Relaxed structures from a DFT study of P on Si's site at the antiphase boundary on (110) in SiC (F-43m)

They can include metastable forms and reference structures, such as a clean host or a free molecule. Learned potentials proposed many of the starting structures, and made any amorphous part.

A guest at one site (C176PSi175, charge +1), relaxed in r2SCAN:
352
Lattice="6.1609 -8.7129 0 6.1609 8.7129 0 0 0 34.0665" pbc="T T T"
Si 4.614 -6.349 0.671
P 7.701 -6.332 0.672
C 6.212 -5.278 0.678
Si 1.54 -1.982 0.671
Si 4.627 -1.98 0.672
Si 7.701 -1.971 0.672
Si 10.775 -1.98 0.672
C 3.082 -0.889 0.679
C 6.161 -0.884 0.678
C 9.241 -0.884 0.678
Si 4.627 2.364 0.671
Si 7.701 2.378 0.671
C 3.029 3.435 0.678
C 6.151 3.471 0.678
C 9.251 3.471 0.678
C 6.159 7.824 0.679
Si 6.145 -8.511 2.213
Si 3.081 -4.155 2.226
Si 6.171 -4.147 2.24
Si 9.231 -4.147 2.24
C 4.627 -3.073 2.198
C 7.701 -3.06 2.206
Si 3.096 0.202 2.213
Si 6.166 0.204 2.225
Si 9.236 0.204 2.225
C 1.54 1.332 2.154
C 4.622 1.295 2.206
C 7.701 1.296 2.206
C 10.78 1.295 2.206
Si 6.16 4.558 2.226
C 4.614 5.64 2.198
C 7.701 5.647 2.203
Si 4.617 -6.329 3.746
Si 7.701 -6.31 3.746
Si 1.54 -1.975 3.738
Si 4.623 -1.973 3.738
Si 7.701 -1.969 3.747
Si 10.779 -1.973 3.738
Si 4.625 2.384 3.746
Si 7.701 2.383 3.744
C 6.159 -5.241 3.775
C 3.075 -0.88 3.762
C 6.16 -0.885 3.773
C 9.242 -0.885 3.773
C 3.082 3.472 3.775
C 6.161 3.471 3.774
C 9.241 3.471 3.774
C 6.166 7.833 3.762
C 4.618 -3.06 5.248
C 1.54 1.29 5.233
C 4.623 5.653 5.248
C 7.701 5.652 5.249
Si 6.158 -8.502 5.328
Si 3.079 -4.144 5.331
Si 6.159 -4.14 5.336
Si 9.243 -4.14 5.336
C 7.701 -3.062 5.252
Si 3.083 0.211 5.328
Si 6.162 0.211 5.333
Si 9.241 0.211 5.333
C 4.621 1.293 5.251
C 7.701 1.292 5.252
C 10.782 1.293 5.251
Si 6.162 4.569 5.331
Si 4.619 -6.338 6.782
Si 7.701 -6.338 6.773
Si 1.54 -1.982 6.78
Si 4.62 -1.981 6.781
Si 7.701 -1.981 6.784
Si 10.782 -1.981 6.781
Si 4.622 2.375 6.782
Si 7.701 2.375 6.782
C 6.16 -5.243 6.904
C 3.079 -0.886 6.903
C 6.16 -0.887 6.906
C 9.242 -0.887 6.906
C 3.081 3.47 6.904
C 6.161 3.47 6.905
C 9.241 3.47 6.905
C 6.162 7.827 6.903
C 6.161 -4.557 8.391
C 3.08 -0.199 8.39
C 6.161 -0.2 8.393
C 9.241 -0.2 8.393
C 3.08 4.156 8.391
C 6.161 4.157 8.392
C 9.241 4.157 8.392
C 6.161 8.514 8.39
Si 4.62 -3.464 8.527
Si 7.701 -3.464 8.528
Si 1.54 0.892 8.524
Si 4.621 0.893 8.528
Si 7.701 0.893 8.528
Si 10.781 0.893 8.528
Si 4.621 5.249 8.527
Si 7.701 5.249 8.528
Si 6.161 -5.657 9.977
C 4.621 -2.382 10.046
C 7.701 -2.382 10.047
Si 3.08 -1.3 9.977
Si 6.161 -1.3 9.978
Si 9.241 -1.3 9.978
C 1.54 1.974 10.043
C 4.621 1.974 10.047
C 7.701 1.974 10.048
C 10.782 1.974 10.047
Si 3.081 3.056 9.977
Si 6.161 3.056 9.978
Si 9.241 3.056 9.978
C 4.621 6.331 10.046
C 7.701 6.331 10.047
Si 6.161 7.412 9.977
C 6.161 -4.56 11.524
C 3.08 -0.204 11.524
C 6.161 -0.204 11.525
C 9.241 -0.204 11.525
C 3.08 4.152 11.524
C 6.161 4.153 11.525
C 9.241 4.153 11.525
C 6.161 8.509 11.524
Si 4.621 -3.474 11.565
Si 7.701 -3.474 11.565
Si 1.54 0.883 11.563
Si 4.621 0.883 11.565
Si 7.701 0.883 11.565
Si 10.781 0.883 11.565
Si 4.621 5.239 11.565
Si 7.701 5.239 11.565
Si 6.161 -5.654 13.081
C 4.621 -2.385 13.094
C 7.701 -2.385 13.095
Si 3.08 -1.297 13.081
Si 6.161 -1.297 13.081
Si 9.241 -1.297 13.081
C 1.54 1.972 13.093
C 4.621 1.972 13.094
C 7.701 1.972 13.095
C 10.782 1.972 13.094
Si 3.081 3.059 13.081
Si 6.161 3.059 13.081
Si 9.241 3.059 13.081
C 4.621 6.328 13.094
C 7.701 6.328 13.094
Si 6.161 7.416 13.081
C 6.161 -4.562 14.622
Si 4.621 -3.473 14.631
Si 7.701 -3.473 14.631
C 3.08 -0.206 14.622
C 6.161 -0.206 14.622
C 9.241 -0.206 14.622
Si 1.54 0.883 14.631
Si 4.621 0.883 14.631
Si 7.701 0.883 14.631
Si 10.782 0.883 14.631
C 3.08 4.151 14.622
C 6.161 4.151 14.622
C 9.241 4.151 14.622
Si 4.621 5.24 14.631
Si 7.701 5.24 14.631
C 6.161 8.507 14.622
Si 6.161 -5.653 16.168
C 4.621 -2.385 16.167
C 7.701 -2.385 16.167
Si 3.08 -1.296 16.168
Si 6.161 -1.296 16.168
Si 9.241 -1.296 16.168
C 1.54 1.972 16.167
C 4.621 1.972 16.167
C 7.701 1.972 16.167
C 10.782 1.972 16.167
Si 3.08 3.06 16.168
Si 6.161 3.06 16.168
Si 9.241 3.06 16.168
C 4.621 6.328 16.167
C 7.701 6.328 16.167
Si 6.161 7.417 16.168
C 6.161 -4.562 17.712
Si 4.621 -3.473 17.705
Si 7.701 -3.473 17.705
C 3.08 -0.206 17.712
C 6.161 -0.206 17.711
C 9.241 -0.206 17.712
Si 1.54 0.883 17.705
Si 4.621 0.884 17.705
Si 7.701 0.883 17.705
Si 10.782 0.884 17.705
C 3.08 4.151 17.711
C 6.161 4.151 17.712
C 9.241 4.151 17.711
Si 4.621 5.24 17.705
Si 7.701 5.24 17.705
C 6.161 8.507 17.711
C 4.621 -2.385 19.239
C 7.701 -2.385 19.239
C 1.54 1.972 19.24
C 4.621 1.972 19.239
C 7.701 1.972 19.239
C 10.782 1.972 19.239
C 4.621 6.328 19.239
C 7.701 6.328 19.24
Si 6.161 -5.654 19.255
Si 3.08 -1.297 19.255
Si 6.161 -1.297 19.255
Si 9.241 -1.297 19.255
Si 3.08 3.059 19.255
Si 6.161 3.059 19.255
Si 9.241 3.059 19.255
Si 6.161 7.416 19.255
C 6.161 -4.56 20.809
Si 4.621 -3.474 20.771
Si 7.701 -3.474 20.771
C 3.08 -0.204 20.809
C 6.161 -0.204 20.809
C 9.241 -0.204 20.809
Si 1.54 0.883 20.772
Si 4.621 0.883 20.771
Si 7.701 0.883 20.771
Si 10.782 0.883 20.771
C 3.08 4.153 20.809
C 6.161 4.153 20.809
C 9.241 4.153 20.809
Si 4.621 5.239 20.771
Si 7.701 5.239 20.771
C 6.161 8.509 20.809
C 4.621 -2.382 22.287
C 7.701 -2.382 22.287
C 1.54 1.974 22.289
C 4.621 1.975 22.287
C 7.701 1.975 22.287
C 10.782 1.975 22.287
C 4.621 6.331 22.287
C 7.701 6.331 22.287
Si 6.161 -5.657 22.359
Si 3.08 -1.3 22.359
Si 6.161 -1.3 22.358
Si 9.241 -1.3 22.358
Si 3.081 3.056 22.359
Si 6.161 3.056 22.358
Si 9.241 3.056 22.358
Si 6.161 7.413 22.359
Si 4.62 -3.463 23.809
Si 7.701 -3.464 23.808
Si 1.54 0.893 23.81
Si 4.621 0.893 23.808
Si 7.701 0.893 23.808
Si 10.781 0.893 23.808
Si 4.621 5.249 23.809
Si 7.701 5.25 23.808
C 6.161 -4.556 23.943
C 3.08 -0.199 23.943
C 6.161 -0.2 23.942
C 9.241 -0.2 23.942
C 3.08 4.157 23.943
C 6.161 4.157 23.942
C 9.241 4.157 23.942
C 6.161 8.513 23.943
C 6.161 -5.243 25.43
C 3.08 -0.886 25.431
C 6.161 -0.887 25.429
C 9.241 -0.887 25.429
C 3.081 3.47 25.43
C 6.161 3.47 25.429
C 9.241 3.47 25.429
C 6.161 7.827 25.431
Si 4.62 -6.337 25.554
Si 7.701 -6.337 25.558
Si 1.54 -1.981 25.555
Si 4.62 -1.981 25.555
Si 7.701 -1.981 25.554
Si 10.782 -1.981 25.555
Si 4.621 2.376 25.554
Si 7.701 2.376 25.554
Si 6.161 -8.499 27.006
Si 3.08 -4.143 27.004
Si 6.161 -4.143 27.003
Si 9.242 -4.143 27.003
Si 3.081 0.214 27.006
Si 6.161 0.213 27.003
Si 9.241 0.213 27.003
Si 6.161 4.57 27.004
C 4.62 -3.062 27.085
C 7.701 -3.062 27.084
C 1.54 1.295 27.091
C 4.621 1.295 27.084
C 7.701 1.295 27.083
C 10.781 1.295 27.084
C 4.621 5.651 27.085
C 7.701 5.652 27.085
Si 4.619 -6.327 28.591
Si 7.701 -6.325 28.598
C 6.16 -5.24 28.564
Si 1.54 -1.97 28.593
Si 4.62 -1.969 28.592
Si 7.701 -1.969 28.59
Si 10.782 -1.969 28.592
C 3.08 -0.882 28.566
C 6.161 -0.884 28.561
C 9.241 -0.884 28.561
Si 4.622 2.386 28.591
Si 7.701 2.386 28.591
C 3.081 3.473 28.564
C 6.161 3.473 28.562
C 9.241 3.473 28.562
C 6.161 7.83 28.566
Si 6.158 -8.505 30.112
Si 3.079 -4.148 30.108
Si 6.159 -4.144 30.104
Si 9.243 -4.144 30.104
C 4.618 -3.057 30.134
C 7.701 -3.06 30.13
Si 3.083 0.208 30.112
Si 6.162 0.208 30.107
Si 9.241 0.208 30.107
C 1.54 1.294 30.148
C 4.621 1.296 30.131
C 7.701 1.296 30.13
C 10.781 1.296 30.131
Si 6.162 4.565 30.108
C 4.623 5.656 30.134
C 7.701 5.655 30.133
Si 4.617 -6.33 31.656
Si 7.701 -6.312 31.656
C 6.16 -5.24 31.656
Si 1.54 -1.976 31.664
Si 4.623 -1.974 31.664
Si 7.701 -1.97 31.655
Si 10.779 -1.974 31.664
C 3.075 -0.878 31.669
C 6.16 -0.883 31.658
C 9.242 -0.883 31.658
Si 4.625 2.383 31.656
Si 7.701 2.382 31.658
C 3.082 3.473 31.656
C 6.161 3.472 31.657
C 9.241 3.472 31.657
C 6.166 7.835 31.669
Si 6.145 -8.512 33.21
Si 3.081 -4.155 33.197
Si 6.171 -4.148 33.183
Si 9.231 -4.148 33.183
C 4.627 -3.072 33.208
C 7.701 -3.06 33.201
Si 3.096 0.201 33.21
Si 6.166 0.203 33.198
Si 9.236 0.203 33.198
C 4.622 1.295 33.2
C 7.701 1.296 33.201
C 10.78 1.294 33.2
Si 6.16 4.557 33.197
C 4.615 5.641 33.208
C 7.701 5.647 33.203
C 1.54 1.331 33.254

A guest at one site (C176PSi175, charge +1), relaxed in r2SCAN:
352
Lattice="6.1609 -8.7129 0 6.1609 8.7129 0 0 0 34.0665" pbc="T T T"
Si 4.621 -6.329 0.672
Si 7.701 -6.329 0.672
C 6.161 -5.239 0.68
Si 1.54 -1.972 0.671
Si 4.621 -1.972 0.672
Si 7.701 -1.972 0.672
Si 10.782 -1.972 0.671
C 3.081 -0.883 0.679
C 6.161 -0.883 0.679
C 9.242 -0.883 0.679
Si 4.621 2.384 0.671
Si 7.701 2.384 0.671
C 3.081 3.473 0.679
C 6.161 3.473 0.679
C 9.242 3.473 0.679
C 6.161 7.83 0.679
Si 6.161 -8.504 2.222
Si 3.081 -4.148 2.222
Si 6.161 -4.148 2.222
Si 9.242 -4.148 2.222
C 4.621 -3.061 2.208
C 7.701 -3.061 2.208
Si 3.081 0.208 2.222
Si 6.161 0.208 2.222
Si 9.242 0.208 2.222
C 1.541 1.296 2.207
C 4.621 1.296 2.207
C 7.701 1.296 2.207
C 10.782 1.296 2.207
Si 6.161 4.565 2.221
C 4.621 5.652 2.207
C 7.701 5.652 2.207
Si 4.621 -6.328 3.738
Si 7.701 -6.328 3.738
Si 1.54 -1.972 3.738
Si 4.621 -1.972 3.738
Si 7.701 -1.972 3.738
Si 10.782 -1.972 3.738
Si 4.621 2.385 3.738
Si 7.701 2.385 3.738
C 6.161 -5.241 3.778
C 3.081 -0.885 3.777
C 6.161 -0.885 3.777
C 9.242 -0.885 3.777
C 3.081 3.471 3.777
C 6.161 3.471 3.777
C 9.242 3.471 3.777
C 6.161 7.828 3.777
Si 6.161 -8.501 5.325
Si 3.081 -4.145 5.325
Si 6.161 -4.145 5.327
Si 9.242 -4.145 5.325
C 4.621 -3.063 5.256
C 7.701 -3.063 5.256
Si 3.081 0.212 5.325
Si 6.161 0.211 5.325
Si 9.242 0.212 5.325
C 1.54 1.293 5.255
C 4.621 1.293 5.255
C 7.701 1.293 5.255
C 10.782 1.293 5.255
Si 6.161 4.568 5.325
C 4.621 5.65 5.254
C 7.701 5.65 5.254
Si 4.621 -6.338 6.776
Si 7.702 -6.338 6.776
Si 1.541 -1.982 6.775
Si 4.621 -1.982 6.776
Si 7.701 -1.982 6.776
Si 10.782 -1.982 6.775
Si 4.621 2.375 6.775
Si 7.701 2.375 6.775
C 6.161 -5.246 6.914
C 3.081 -0.889 6.911
C 6.161 -0.889 6.91
C 9.242 -0.889 6.911
C 3.081 3.467 6.91
C 6.161 3.467 6.909
C 9.241 3.467 6.91
C 6.161 7.824 6.91
C 6.161 -4.558 8.402
C 3.081 -0.202 8.398
C 6.161 -0.203 8.397
C 9.241 -0.202 8.398
C 3.081 4.154 8.397
C 6.161 4.154 8.396
C 9.242 4.154 8.397
C 6.161 8.511 8.396
Si 4.621 -3.464 8.523
Si 7.702 -3.464 8.523
Si 1.541 0.892 8.521
Si 4.621 0.892 8.521
Si 7.701 0.892 8.521
Si 10.782 0.892 8.521
Si 4.621 5.249 8.52
Si 7.701 5.249 8.52
Si 6.161 -5.66 9.976
Si 3.081 -1.303 9.971
Si 6.161 -1.302 9.972
Si 9.241 -1.303 9.971
Si 3.082 3.055 9.97
Si 6.161 3.055 9.97
Si 9.24 3.055 9.97
Si 6.161 7.41 9.969
C 4.622 -2.384 10.055
C 7.701 -2.384 10.055
C 1.541 1.974 10.053
C 4.621 1.973 10.052
C 7.701 1.973 10.052
C 10.781 1.973 10.053
C 4.621 6.33 10.051
C 7.702 6.33 10.051
C 6.161 -4.559 11.546
C 3.083 -0.207 11.532
C 6.161 -0.206 11.532
C 9.239 -0.207 11.532
C 3.081 4.152 11.529
C 6.161 4.152 11.528
C 9.242 4.152 11.529
C 6.161 8.508 11.528
Si 4.619 -3.474 11.563
Si 7.704 -3.474 11.563
Si 1.542 0.878 11.555
Si 4.622 0.882 11.559
Si 7.7 0.882 11.559
Si 10.78 0.878 11.555
Si 4.622 5.239 11.558
Si 7.701 5.239 11.558
Si 6.161 -5.67 13.072
C 4.626 -2.39 13.108
C 7.696 -2.39 13.108
Si 3.078 -1.296 13.08
Si 6.161 -1.293 13.08
Si 9.244 -1.296 13.08
C 1.542 1.972 13.097
C 4.621 1.973 13.097
C 7.701 1.973 13.097
C 10.781 1.972 13.096
Si 3.085 3.061 13.072
Si 6.161 3.061 13.074
Si 9.238 3.061 13.072
C 4.621 6.328 13.098
C 7.702 6.328 13.098
Si 6.161 7.413 13.072
Si 4.605 -3.466 14.641
Si 7.718 -3.466 14.641
C 3.075 -0.194 14.632
C 6.161 -0.201 14.626
C 9.248 -0.194 14.632
Si 1.53 0.882 14.614
Si 4.62 0.89 14.627
Si 7.702 0.89 14.627
Si 10.792 0.882 14.614
C 3.082 4.152 14.624
C 6.161 4.151 14.624
C 9.24 4.152 14.624
Si 4.626 5.244 14.628
Si 7.697 5.244 14.628
C 6.161 8.506 14.624
C 6.161 -4.596 14.678
P 6.161 -5.65 16.168
C 4.619 -2.378 16.168
C 7.703 -2.378 16.168
Si 3.074 -1.289 16.168
Si 6.161 -1.286 16.168
Si 9.249 -1.289 16.168
C 1.489 2.01 16.168
C 4.611 1.974 16.168
C 7.711 1.974 16.168
C 10.834 2.01 16.168
Si 3.087 3.081 16.168
Si 6.161 3.067 16.168
Si 9.235 3.081 16.168
C 4.621 6.33 16.168
C 7.701 6.33 16.168
Si 6.161 7.415 16.168
C 6.161 -4.596 17.657
Si 4.605 -3.466 17.695
Si 7.718 -3.466 17.695
C 3.075 -0.194 17.704
C 6.161 -0.201 17.71
C 9.248 -0.194 17.704
Si 1.53 0.882 17.722
Si 4.62 0.89 17.708
Si 7.702 0.89 17.709
Si 10.792 0.882 17.722
C 3.082 4.152 17.712
C 6.161 4.151 17.712
C 9.24 4.152 17.712
Si 4.626 5.244 17.708
Si 7.696 5.244 17.708
C 6.161 8.506 17.712
C 4.626 -2.39 19.228
C 7.696 -2.39 19.228
C 1.542 1.972 19.239
C 4.621 1.973 19.239
C 7.701 1.973 19.239
C 10.781 1.972 19.239
C 4.621 6.328 19.238
C 7.702 6.328 19.238
Si 6.161 -5.67 19.264
Si 3.078 -1.296 19.256
Si 6.161 -1.293 19.255
Si 9.244 -1.296 19.256
Si 3.085 3.061 19.264
Si 6.161 3.061 19.262
Si 9.237 3.061 19.264
Si 6.161 7.413 19.264
C 6.161 -4.559 20.79
Si 4.619 -3.474 20.773
Si 7.704 -3.474 20.773
C 3.083 -0.208 20.804
C 6.161 -0.207 20.804
C 9.239 -0.208 20.804
Si 1.542 0.878 20.781
Si 4.622 0.882 20.777
Si 7.7 0.882 20.777
Si 10.78 0.878 20.781
C 3.081 4.152 20.806
C 6.161 4.152 20.807
C 9.241 4.152 20.806
Si 4.622 5.239 20.778
Si 7.701 5.239 20.778
C 6.161 8.508 20.808
C 4.622 -2.384 22.281
C 7.701 -2.384 22.281
C 1.541 1.973 22.283
C 4.621 1.973 22.284
C 7.701 1.973 22.284
C 10.781 1.973 22.283
C 4.621 6.33 22.285
C 7.702 6.33 22.285
Si 6.161 -5.66 22.36
Si 3.081 -1.303 22.365
Si 6.161 -1.302 22.364
Si 9.241 -1.303 22.365
Si 3.082 3.055 22.366
Si 6.161 3.055 22.366
Si 9.24 3.055 22.366
Si 6.161 7.41 22.367
Si 4.621 -3.464 23.813
Si 7.702 -3.464 23.813
Si 1.541 0.892 23.815
Si 4.621 0.892 23.815
Si 7.701 0.892 23.815
Si 10.781 0.892 23.815
Si 4.621 5.248 23.816
Si 7.701 5.248 23.816
C 6.161 -4.558 23.934
C 3.081 -0.203 23.938
C 6.161 -0.203 23.938
C 9.241 -0.203 23.938
C 3.081 4.154 23.939
C 6.161 4.154 23.94
C 9.242 4.154 23.939
C 6.161 8.511 23.94
C 6.161 -5.246 25.422
C 3.081 -0.889 25.425
C 6.161 -0.889 25.425
C 9.241 -0.889 25.425
C 3.081 3.467 25.426
C 6.161 3.467 25.426
C 9.241 3.467 25.426
C 6.161 7.824 25.426
Si 4.62 -6.338 25.56
Si 7.702 -6.338 25.56
Si 1.54 -1.982 25.561
Si 4.621 -1.982 25.56
Si 7.701 -1.982 25.56
Si 10.782 -1.982 25.561
Si 4.621 2.375 25.561
Si 7.701 2.375 25.561
Si 6.161 -8.501 27.011
Si 3.081 -4.145 27.011
Si 6.161 -4.145 27.009
Si 9.242 -4.145 27.011
Si 3.081 0.211 27.01
Si 6.161 0.211 27.011
Si 9.242 0.211 27.01
Si 6.161 4.568 27.011
C 4.621 -3.064 27.08
C 7.701 -3.064 27.08
C 1.54 1.293 27.081
C 4.621 1.293 27.081
C 7.701 1.293 27.081
C 10.782 1.293 27.081
C 4.621 5.649 27.082
C 7.701 5.649 27.082
Si 4.621 -6.328 28.598
Si 7.701 -6.328 28.598
C 6.161 -5.241 28.558
Si 1.54 -1.972 28.598
Si 4.621 -1.972 28.598
Si 7.701 -1.972 28.598
Si 10.782 -1.972 28.598
C 3.081 -0.885 28.559
C 6.161 -0.885 28.559
C 9.242 -0.885 28.559
Si 4.621 2.385 28.598
Si 7.701 2.385 28.598
C 3.081 3.471 28.559
C 6.161 3.471 28.559
C 9.242 3.471 28.559
C 6.161 7.828 28.559
Si 6.161 -8.504 30.114
Si 3.081 -4.148 30.114
Si 6.161 -4.148 30.114
Si 9.242 -4.148 30.114
C 4.621 -3.061 30.128
C 7.701 -3.061 30.128
Si 3.081 0.208 30.114
Si 6.161 0.208 30.114
Si 9.242 0.208 30.114
C 1.54 1.296 30.129
C 4.621 1.296 30.129
C 7.701 1.296 30.129
C 10.782 1.296 30.128
Si 6.161 4.565 30.114
C 4.621 5.652 30.129
C 7.701 5.652 30.129
Si 4.621 -6.329 31.664
Si 7.701 -6.329 31.664
C 6.161 -5.24 31.656
Si 1.54 -1.972 31.665
Si 4.621 -1.972 31.664
Si 7.701 -1.972 31.664
Si 10.782 -1.972 31.665
C 3.081 -0.883 31.657
C 6.161 -0.883 31.657
C 9.242 -0.883 31.657
Si 4.621 2.384 31.665
Si 7.701 2.384 31.665
C 3.081 3.473 31.657
C 6.161 3.473 31.657
C 9.242 3.473 31.657
C 6.161 7.83 31.657
Si 6.161 -8.505 33.201
Si 3.081 -4.149 33.201
Si 6.161 -4.149 33.201
Si 9.242 -4.149 33.201
C 4.621 -3.061 33.201
C 7.701 -3.061 33.201
Si 3.081 0.207 33.201
Si 6.161 0.207 33.201
Si 9.242 0.207 33.201
C 1.54 1.296 33.201
C 4.621 1.296 33.201
C 7.701 1.296 33.201
C 10.782 1.296 33.201
Si 6.161 4.564 33.201
C 4.621 5.652 33.201
C 7.701 5.652 33.201
